Relaxed surfaces of Ti4C3N (R-3m)

Miller indices refer to the conventional cell with roughly a = 3.0 Å, c = 29.9 Å. A slab's termination, or an adsorbate's site, needn't be the most stable one. Unless it was free, the lattice is the bulk crystal's, which may come from another functional.

A (0001) slab (6 C, 2 N and 8 Ti atoms), relaxed in RPBE:
16
Lattice="3.0691 0 0 0 5.3158 0 0 0 24.7153" pbc="T T F"
N 0 5.179 7.618
Ti 1.535 0.713 8.551
Ti 0 3.639 8.709
C 0 1.775 9.767
C 1.535 4.414 9.837
Ti 1.535 2.634 11.093
Ti 0 0.008 11.158
C 1.535 0.886 12.358
C 0 3.544 12.358
Ti 0 1.764 13.557
Ti 1.535 4.453 13.623
C 1.535 2.674 14.878
C 0 5.313 14.948
Ti 0 3.448 16.006
Ti 1.535 1.058 16.164
N 0 1.909 17.097

A (0001) slab with H added as an adsorbate (12 C, 1 H, 4 N and 16 Ti atoms), relaxed in RPBE with the first 22 atoms held:
33
Lattice="3.0691 5.3158 0 -3.0691 5.3158 0 0 0 24.7153" pbc="T T F"
N 0 5.179 6.368
N 0 10.495 6.368
Ti -1.535 6.029 7.301
Ti 1.535 6.029 7.301
Ti 0 3.639 7.459
Ti 0 8.955 7.459
C 0 1.775 8.517
C 0 7.091 8.517
C -1.535 4.414 8.587
C 1.535 4.414 8.587
Ti -1.535 7.95 9.843
Ti 1.535 7.95 9.843
Ti 0 0.008 9.908
Ti 0 5.324 9.908
C 0 3.544 11.108
C -1.535 6.202 11.108
C 1.535 6.202 11.108
C 0 8.86 11.108
Ti 0 1.764 12.307
Ti 0 7.08 12.307
Ti -1.535 4.453 12.373
Ti 1.535 4.453 12.373
C -1.529 2.668 13.64
C 1.529 2.668 13.64
C 0 0.002 13.715
C 0 5.315 13.685
Ti 0 3.478 14.739
Ti 0 8.759 14.769
Ti -1.493 6.329 14.892
Ti 1.493 6.329 14.892
N 0 7.189 15.869
N 0 1.892 15.976
H 0 2.019 16.994

A (0001) slab with H added as an adsorbate (12 C, 1 H, 4 N and 16 Ti atoms), relaxed in RPBE with the first 22 atoms held:
33
Lattice="3.0691 5.3158 0 -3.0691 5.3158 0 0 0 24.7153" pbc="T T F"
N 0 5.179 6.368
N 0 10.495 6.368
Ti -1.535 6.029 7.301
Ti 1.535 6.029 7.301
Ti 0 3.639 7.459
Ti 0 8.955 7.459
C 0 1.775 8.517
C 0 7.091 8.517
C -1.535 4.414 8.587
C 1.535 4.414 8.587
Ti -1.535 7.95 9.843
Ti 1.535 7.95 9.843
Ti 0 0.008 9.908
Ti 0 5.324 9.908
C 0 3.544 11.108
C -1.535 6.202 11.108
C 1.535 6.202 11.108
C 0 8.86 11.108
Ti 0 1.764 12.307
Ti 0 7.08 12.307
Ti -1.535 4.453 12.373
Ti 1.535 4.453 12.373
C -1.535 2.673 13.622
C 1.535 2.666 13.625
C -3.061 5.308 13.654
C -0.008 5.308 13.654
Ti 0.038 3.442 14.797
Ti -0.038 8.757 14.797
Ti 1.535 6.318 14.937
Ti -1.535 6.354 14.892
H 1.535 4.438 15.737
N 0.011 1.859 15.841
N -0.011 7.175 15.841
